Relaxed structures from a DFT study of the Σ29 (520)[001] symmetric tilt grain boundary in diamond-cubic Si

They can include metastable forms and reference structures, such as a clean host or a free molecule. Learned potentials proposed many of the starting structures, and made any amorphous part.

One form of the boundary (Si120), relaxed in r2SCAN:
120
Lattice="5.4442 0 0 -2.7221 14.6591 0 0 0 30.5104" pbc="T T T"
Si 0.327 4.101 0.077
Si 1.691 14.427 0.319
Si 3.046 10.083 0.67
Si 3.046 1.567 1.031
Si 1.702 5.806 0.964
Si -1.008 11.847 1.367
Si 4.372 3.353 1.81
Si 0.336 7.551 1.759
Si -2.345 13.671 2.013
Si 1.733 9.304 2.487
Si 1.68 0.824 2.788
Si 3.046 5.061 2.78
Si 0.324 11.046 3.159
Si 0.291 2.615 3.541
Si -1.016 6.816 3.587
Si 1.716 12.84 3.67
Si 3.083 8.611 4.338
Si 0.427 14.616 4.401
Si 1.632 4.294 4.547
Si -0.959 10.389 5.061
Si 4.381 1.733 5.223
Si 0.317 6.076 5.431
Si 3.078 12.251 5.432
Si -0.99 13.998 6.108
Si 2.526 2.861 6.208
Si 1.741 7.877 6.174
Si 0.719 1.337 6.718
Si 0.489 9.746 6.923
Si 1.833 11.637 7.258
Si -0.748 5.526 7.525
Si 0.074 13.105 7.94
Si 3.691 3.474 8.13
Si 2.855 7.033 8.109
Si -1.759 11.795 8.741
Si 5.086 1.651 8.783
Si 1.026 5.838 9.078
Si -0.412 9.953 9.17
Si 1.08 14.454 9.567
Si 2.303 4.058 9.901
Si 3.729 8.217 9.982
Si 2.402 12.686 10.438
Si 0.996 2.263 10.61
Si -0.297 6.583 10.882
Si 1.004 10.819 10.943
Si 2.385 0.5 11.32
Si 3.741 4.827 11.614
Si 2.372 9.058 11.746
Si -1.65 13.381 12.144
Si -0.361 3.044 12.368
Si 1.028 7.347 12.658
Si -0.32 11.549 12.78
Si 3.738 1.265 13.101
Si 2.402 5.587 13.406
Si -1.706 9.803 13.544
Si 2.388 14.144 13.84
Si 1.014 3.821 14.126
Si -0.341 8.091 14.43
Si 1.054 12.328 14.539
Si 2.365 2.039 14.858
Si 3.734 6.337 15.21
Si 2.395 10.558 15.332
Si 1.031 0.232 15.574
Si -0.324 4.576 15.925
Si 1.02 8.853 16.219
Si -0.324 13.092 16.286
Si 3.73 2.812 16.622
Si 2.386 7.108 17.014
Si -1.65 11.306 17.066
Si 5.067 0.988 17.268
Si 0.989 5.355 17.743
Si -0.324 9.598 18.035
Si 1.042 13.835 18.043
Si 2.398 3.614 18.415
Si 3.738 7.843 18.842
Si 2.431 12.044 18.796
Si 1.006 1.819 18.925
Si -0.361 6.048 19.593
Si 2.295 0.043 19.656
Si 1.09 10.366 19.802
Si 3.682 4.27 20.317
Si -1.659 12.926 20.479
Si -0.356 2.408 20.687
Si 2.405 8.583 20.686
Si 3.712 0.661 21.363
Si 0.981 6.782 21.429
Si 0.196 11.798 21.463
Si 2.003 13.322 21.973
Si 2.234 4.913 22.178
Si 0.889 3.022 22.513
Si 3.47 9.133 22.781
Si 2.648 1.554 23.195
Si -0.133 7.626 23.364
Si -0.969 11.185 23.385
Si 4.481 2.864 23.997
Si -2.364 13.009 24.038
Si 1.696 8.821 24.333
Si 3.134 4.706 24.425
Si 1.642 0.205 24.823
Si -1.007 6.442 25.237
Si 0.42 10.601 25.156
Si 0.32 1.973 25.694
Si 1.727 12.396 25.866
Si 3.019 8.076 26.138
Si 1.718 3.84 26.198
Si 0.337 14.159 26.575
Si -1.019 9.832 26.869
Si 0.35 5.601 27.001
Si 4.372 1.278 27.399
Si 3.083 11.615 27.624
Si 1.695 7.312 27.913
Si 3.042 3.11 28.035
Si -1.016 13.394 28.356
Si 0.32 9.072 28.662
Si 4.428 4.857 28.799
Si 0.334 0.515 29.095
Si 1.708 10.838 29.381
Si 3.063 6.568 29.685
Si 1.668 2.331 29.795
Si 0.357 12.62 30.114
Si -1.012 8.323 30.466

One form of the boundary (Si120), relaxed in r2SCAN:
120
Lattice="5.4442 0 0 -2.7221 14.6591 0 0 0 30.4123" pbc="T T T"
Si 3.537 6.071 0.177
Si 2.112 1.794 0.368
Si 0.817 12.085 0.68
Si -0.535 7.83 0.946
Si 0.802 3.585 1.164
Si 2.112 13.915 1.399
Si 3.538 9.567 1.755
Si 2.195 5.317 1.981
Si 3.446 1.034 2.14
Si -0.501 11.314 2.474
Si 0.831 7.073 2.731
Si 4.79 2.815 2.854
Si -1.862 13.144 3.035
Si 2.207 8.801 3.573
Si 3.519 4.563 3.806
Si 2.07 0.298 3.913
Si 0.842 10.57 4.313
Si -0.477 6.325 4.544
Si 0.609 2.06 4.634
Si 2.268 12.401 4.753
Si 3.596 8.032 5.37
Si 1.969 3.773 5.461
Si 0.882 14.133 5.498
Si -0.514 9.793 6.155
Si 4.649 1.325 6.409
Si 0.836 5.6 6.4
Si -1.836 11.67 6.504
Si 2.722 2.537 7.266
Si 2.722 6.909 7.266
Si 0 12.98 7.266
Si 1.836 11.67 8.028
Si 0.795 1.325 8.123
Si -0.836 5.6 8.132
Si 0.514 9.793 8.377
Si -0.882 14.133 9.034
Si 3.475 3.773 9.071
Si 1.848 8.032 9.162
Si -2.268 12.401 9.779
Si 4.835 2.06 9.898
Si 0.477 6.325 9.988
Si -0.842 10.57 10.219
Si 3.374 0.298 10.619
Si 1.926 4.563 10.726
Si 3.238 8.801 10.959
Si 1.862 13.144 11.497
Si 0.655 2.815 11.678
Si -0.831 7.073 11.802
Si 0.501 11.314 12.058
Si 1.998 1.034 12.392
Si 3.249 5.317 12.551
Si 1.906 9.567 12.777
Si -2.112 13.915 13.134
Si 4.643 3.585 13.368
Si 0.535 7.83 13.587
Si -0.817 12.085 13.852
Si 3.332 1.794 14.165
Si 1.907 6.071 14.355
Si 3.25 10.319 14.581
Si 4.694 0 14.869
Si 0.528 4.34 15.158
Si -0.815 8.588 15.383
Si 0.61 12.865 15.574
Si 1.905 2.574 15.886
Si 3.257 6.829 16.152
Si 1.92 11.074 16.37
Si 0.61 0.744 16.605
Si -0.816 5.092 16.961
Si 0.527 9.342 17.188
Si -0.724 13.625 17.346
Si 3.223 3.345 17.68
Si 1.891 7.587 17.937
Si -2.068 11.844 18.06
Si 4.584 1.515 18.242
Si 0.516 5.858 18.779
Si -0.796 10.096 19.012
Si 0.652 14.361 19.12
Si 1.88 4.089 19.519
Si 3.199 8.334 19.75
Si 2.113 12.599 19.84
Si 0.454 2.258 19.959
Si -0.874 6.627 20.576
Si 1.84 0.526 20.704
Si 0.753 10.886 20.667
Si 3.236 4.866 21.362
Si 1.886 9.059 21.606
Si -1.927 13.334 21.615
Si 4.558 2.989 21.71
Si 2.722 1.679 22.472
Si 0 7.751 22.472
Si 0 12.122 22.472
Si 0.886 2.989 23.234
Si 3.558 9.059 23.338
Si 1.927 13.334 23.329
Si 2.208 4.866 23.583
Si 3.604 0.526 24.24
Si -0.753 10.886 24.277
Si 0.874 6.627 24.368
Si 4.99 2.258 24.985
Si -2.113 12.599 25.104
Si 2.245 8.334 25.194
Si 3.564 4.089 25.425
Si -0.652 14.361 25.825
Si 0.796 10.096 25.932
Si -0.516 5.858 26.165
Si 0.86 1.515 26.703
Si 2.068 11.844 26.884
Si 3.553 7.587 27.008
Si 2.221 3.345 27.264
Si 0.724 13.625 27.598
Si -0.527 9.342 27.757
Si 0.816 5.092 27.983
Si 4.834 0.744 28.34
Si -1.92 11.074 28.574
Si 2.187 6.829 28.793
Si 3.539 2.574 29.058
Si -0.61 12.865 29.371
Si 0.815 8.588 29.561
Si -0.528 4.34 29.787
Si 0.75 0 30.075
Si 2.194 10.319 30.364

One form of the boundary (Si120), relaxed in r2SCAN:
120
Lattice="5.4442 0 0 -2.7221 14.6591 0 0 0 30.645" pbc="T T T"
Si 2.944 1.266 0.113
Si -1.114 11.622 0.36
Si 0.224 7.303 0.672
Si 4.282 3.052 0.862
Si -2.456 13.398 1.133
Si 1.605 9.085 1.367
Si 2.941 4.801 1.73
Si 1.615 0.504 1.924
Si 0.265 10.855 2.097
Si -1.145 6.577 2.477
Si 0.195 2.293 2.587
Si 1.638 12.579 2.887
Si 2.974 8.415 3.159
Si 1.54 4.011 3.486
Si 0.308 14.321 3.662
Si -1.063 10.189 3.886
Si 4.319 1.491 4.335
Si 0.207 5.801 4.256
Si 2.992 11.916 4.708
Si 1.571 7.589 4.851
Si 2.514 2.743 5.237
Si -1.11 13.725 5.461
Si 0.218 9.358 5.674
Si 0.703 1.225 5.812
Si -0.717 5.611 6.445
Si 2.036 10.654 6.468
Si 2.855 7.086 6.735
Si 3.679 3.638 7.083
Si -1.648 9.175 7.181
Si -0.413 13.373 7.669
Si -0.306 1.954 7.794
Si 1.07 6.101 8.021
Si 1.28 11.818 8.318
Si 3.903 0.192 8.633
Si 2.364 4.322 8.885
Si -2.466 13.308 9
Si -1.117 9.042 9.462
Si 1.096 2.506 9.633
Si -0.155 6.921 9.882
Si 0.634 10.552 10.143
Si 2.54 0.798 10.451
Si 3.841 5.134 10.575
Si 2.491 9.325 10.936
Si -1.551 13.652 11.133
Si -0.254 3.337 11.371
Si 1.196 7.524 11.709
Si -0.27 11.836 11.914
Si 3.86 1.576 12.199
Si 2.543 5.784 12.447
Si -1.656 10.121 12.728
Si 2.49 14.415 12.882
Si 1.128 4.043 13.151
Si -0.225 8.358 13.436
Si 1.139 12.632 13.648
Si 2.461 2.27 13.943
Si 3.868 6.588 14.216
Si 2.465 10.867 14.482
Si 1.112 0.487 14.689
Si -0.227 4.804 14.927
Si 1.112 9.11 15.248
Si -0.222 13.393 15.435
Si 3.836 3.037 15.683
Si 2.498 7.356 15.994
Si -1.56 11.607 16.185
Si 5.178 1.261 16.456
Si 1.117 5.574 16.689
Si -0.219 9.858 17.052
Si 1.107 14.155 17.246
Si 2.457 3.804 17.42
Si 3.867 8.082 17.8
Si 2.527 12.366 17.91
Si 1.084 2.08 18.209
Si -0.252 6.244 18.482
Si 1.182 10.648 18.809
Si 2.414 0.338 18.985
Si 3.785 4.47 19.209
Si 2.515 8.858 19.578
Si -1.597 13.168 19.657
Si -0.27 2.743 20.03
Si 1.151 7.07 20.173
Si 0.208 11.917 20.56
Si 3.832 0.934 20.784
Si 2.504 5.302 20.996
Si 2.019 13.434 21.134
Si 0.686 4.005 21.79
Si 3.439 9.048 21.767
Si -0.133 7.573 22.057
Si -0.957 11.021 22.405
Si 4.37 5.484 22.503
Si 3.135 1.286 22.991
Si 3.028 12.705 23.117
Si 1.652 8.559 23.343
Si 1.442 2.841 23.64
Si -1.181 14.467 23.956
Si 0.358 10.338 24.207
Si 5.189 1.351 24.323
Si 3.839 5.618 24.785
Si 1.626 12.153 24.955
Si 2.877 7.738 25.204
Si 2.088 4.107 25.466
Si 0.182 13.861 25.773
Si -1.119 9.525 25.897
Si 0.231 5.334 26.259
Si 4.273 1.008 26.456
Si 2.976 11.322 26.693
Si 1.526 7.135 27.031
Si 2.993 2.823 27.237
Si -1.138 13.083 27.521
Si 0.179 8.875 27.77
Si 4.378 4.538 28.05
Si 0.233 0.244 28.205
Si 1.594 10.616 28.474
Si 2.947 6.301 28.758
Si 1.583 2.027 28.971
Si 0.261 12.389 29.265
Si -1.146 8.071 29.538
Si 0.257 3.792 29.804
Si 1.61 14.172 30.012
Si 2.949 9.855 30.249
Si 1.61 5.549 30.57

The cleaved cell (Si120), relaxed in r2SCAN:
120
Lattice="5.4442 0 0 -2.7221 14.6591 0 0 0 43.5104" pbc="T T F"
Si 2.08 11.372 6.688
Si -0.957 5.709 7.095
Si 1.524 9.335 7.603
Si 0.516 12.745 7.826
Si 2.631 7.239 8.019
Si -0.162 1.662 8.121
Si 4.017 3.703 8.169
Si -1.569 11.702 8.212
Si 0.825 5.866 8.725
Si -0.323 9.85 9.008
Si 1.174 14.581 9.093
Si 2.174 4.073 9.514
Si 3.705 8.213 9.874
Si 2.469 12.625 9.909
Si 0.911 2.235 10.164
Si -0.345 6.52 10.646
Si 1.047 10.851 10.704
Si 2.372 0.483 10.867
Si 3.666 4.777 11.28
Si 2.351 9.082 11.561
Si -1.683 13.393 11.725
Si -0.392 3.001 11.985
Si 0.999 7.328 12.383
Si -0.348 11.598 12.471
Si 3.686 1.244 12.709
Si 2.366 5.557 13.098
Si -1.698 9.827 13.29
Si 2.35 14.141 13.448
Si 0.952 3.797 13.774
Si -0.366 8.08 14.147
Si 1.031 12.354 14.226
Si 2.327 2.027 14.489
Si 3.699 6.32 14.897
Si 2.366 10.579 15.036
Si 0.993 0.226 15.205
Si -0.356 4.56 15.593
Si 1.002 8.855 15.915
Si -0.359 13.107 15.963
Si 3.687 2.8 16.27
Si 2.356 7.1 16.699
Si -1.677 11.322 16.759
Si 5.032 0.981 16.915
Si 0.954 5.346 17.413
Si -0.354 9.602 17.719
Si 1.008 13.844 17.719
Si 2.366 3.606 18.076
Si 3.712 7.84 18.52
Si 2.397 12.054 18.479
Si 0.965 1.817 18.585
Si 2.26 0.053 19.33
Si -0.392 6.04 19.269
Si 1.061 10.369 19.479
Si 3.645 4.264 19.986
Si -1.69 12.937 20.154
Si -0.39 2.406 20.358
Si 2.377 8.585 20.358
Si 3.673 0.669 21.042
Si 0.954 6.779 21.102
Si 0.165 11.809 21.131
Si 1.97 13.334 21.645
Si 2.197 4.907 21.855
Si 0.85 3.017 22.193
Si 3.444 9.14 22.446
Si 2.613 1.557 22.878
Si -0.161 7.629 23.032
Si -1.001 11.195 23.049
Si 4.447 2.856 23.688
Si -2.396 13.019 23.706
Si 1.666 8.828 23.995
Si 3.099 4.699 24.105
Si 1.611 0.21 24.504
Si 0.395 10.614 24.812
Si -1.037 6.438 24.9
Si 0.286 1.963 25.392
Si 1.696 12.411 25.53
Si 2.992 8.081 25.794
Si 1.685 3.827 25.889
Si 0.308 14.172 26.257
Si -1.051 9.847 26.517
Si 0.309 5.591 26.671
Si 4.348 1.267 27.117
Si 3.067 11.639 27.276
Si 1.659 7.311 27.554
Si 3.002 3.089 27.736
Si -1.033 13.412 28.044
Si 0.307 9.091 28.286
Si 4.383 4.841 28.472
Si 0.304 0.499 28.837
Si 1.683 10.87 29.015
Si 3.011 6.567 29.33
Si 1.647 2.304 29.52
Si 0.352 12.647 29.795
Si -1.057 8.343 30.049
Si 0.275 4.07 30.256
Si 1.688 14.409 30.618
Si 3.057 10.135 30.776
Si 1.623 5.8 31.104
Si 3.009 1.523 31.295
Si -1.015 11.904 31.553
Si 0.262 7.588 31.852
Si 4.358 3.291 32.009
Si -2.33 13.676 32.366
Si 1.688 9.348 32.506
Si 2.981 5.002 32.866
Si 1.757 0.786 33.171
Si 0.37 11.11 33.282
Si -1.225 6.837 33.602
Si 0.267 2.609 33.808
Si 1.848 12.749 34.14
Si 2.895 8.65 34.387
Si 1.64 4.33 34.714
Si 0.512 14.565 34.889
Si 0.57 6.512 35.028
Si -0.767 10.062 35.086
Si 4.379 1.819 35.6
Si -1.767 12.189 35.576
Si 1.083 8.537 35.996
Si 1.069 1.278 36.411
Si 2.558 3.045 36.494
Si -0.69 13.832 36.823

The cleaved cell (Si120), relaxed in r2SCAN:
120
Lattice="5.4442 0 0 -2.7221 14.6591 0 0 0 43.5104" pbc="T T F"
Si -0.621 5.321 6.612
Si -0.924 14.306 6.974
Si 4.27 3.287 7.529
Si 3.251 6.668 7.754
Si -0.056 1.194 7.918
Si -0.164 10.225 8.006
Si -1.4 12.288 8.04
Si 1.159 5.658 8.152
Si 0.857 14.469 8.595
Si 2.428 3.816 8.944
Si -1.524 8.491 9.026
Si 2.186 12.646 9.357
Si 1.008 2.172 9.784
Si -0.218 6.589 9.879
Si 0.941 10.798 10.032
Si 2.402 0.456 10.51
Si 3.787 4.826 10.652
Si 2.395 9.056 10.787
Si -1.734 13.335 11.101
Si -0.346 3.053 11.473
Si 1.059 7.345 11.718
Si -0.362 11.554 11.847
Si 3.757 1.268 12.235
Si 2.415 5.574 12.449
Si -1.724 9.802 12.616
Si 2.393 14.114 12.888
Si 1.039 3.813 13.213
Si -0.341 8.092 13.479
Si 1.015 12.337 13.606
Si 2.37 2.033 13.969
Si 3.747 6.331 14.26
Si 2.37 10.563 14.391
Si 1.035 0.209 14.634
Si -0.315 4.576 14.997
Si 1.015 8.848 15.279
Si -0.325 13.089 15.375
Si 3.738 2.815 15.713
Si 2.387 7.104 16.066
Si -1.664 11.301 16.126
Si 5.067 0.975 16.331
Si 0.994 5.356 16.813
Si -0.334 9.591 17.093
Si 1.041 13.832 17.125
Si 2.4 3.616 17.496
Si 3.735 7.836 17.903
Si 2.428 12.036 17.863
Si 1.008 1.813 17.991
Si 2.294 0.042 18.734
Si -0.362 6.044 18.663
Si 1.084 10.358 18.861
Si 3.682 4.268 19.396
Si -1.661 12.921 19.542
Si 2.4 8.579 19.747
Si -0.356 2.401 19.756
Si 3.71 0.659 20.441
Si 0.979 6.778 20.5
Si 0.192 11.795 20.52
Si 1.999 13.318 21.035
Si 2.231 4.912 21.254
Si 0.887 3.019 21.585
Si 3.468 9.13 21.841
Si 2.649 1.556 22.271
Si -0.137 7.62 22.434
Si -0.973 11.183 22.442
Si 4.482 2.861 23.075
Si -2.366 13.006 23.098
Si 1.693 8.817 23.394
Si 3.13 4.699 23.502
Si 1.638 0.204 23.889
Si 0.419 10.601 24.209
Si -1.012 6.433 24.309
Si 0.319 1.964 24.774
Si 1.721 12.398 24.921
Si 3.011 8.072 25.201
Si 1.721 3.826 25.281
Si 0.335 14.165 25.639
Si -1.027 9.834 25.917
Si 0.342 5.58 26.074
Si 4.371 1.27 26.487
Si 3.087 11.621 26.672
Si 1.679 7.301 26.969
Si 3.038 3.093 27.128
Si -1.019 13.405 27.417
Si 0.31 9.076 27.704
Si 4.437 4.828 27.887
Si 0.329 0.507 28.194
Si 1.694 10.851 28.414
Si 3.053 6.542 28.726
Si 1.675 2.308 28.902
Si 0.365 12.64 29.164
Si -1.052 8.321 29.479
Si 0.323 4.061 29.696
Si 1.699 14.418 29.949
Si 3.032 10.108 30.206
Si 1.717 5.78 30.525
Si 3.042 1.539 30.667
Si -1.022 11.885 30.906
Si 0.31 7.526 31.237
Si 4.385 3.299 31.454
Si -2.335 13.676 31.666
Si 1.628 9.322 31.953
Si 3.048 5.016 32.357
Si 1.697 0.826 32.465
Si 0.285 11.111 32.709
Si -0.966 6.777 33.084
Si 0.306 2.588 33.234
Si 1.712 12.869 33.336
Si 3.067 8.549 33.684
Si 0.415 14.621 34.131
Si 1.672 4.297 34.166
Si -1.283 10.455 34.434
Si 4.5 1.674 35.039
Si 0.151 5.977 35.072
Si 1.308 7.993 35.07
Si 2.875 12.247 35.263
Si 0.535 10.116 35.788
Si 2.658 2.919 35.881
Si -0.7 13.568 35.95
Si 1.212 1.144 36.003
Si 1.1 12.063 36.898
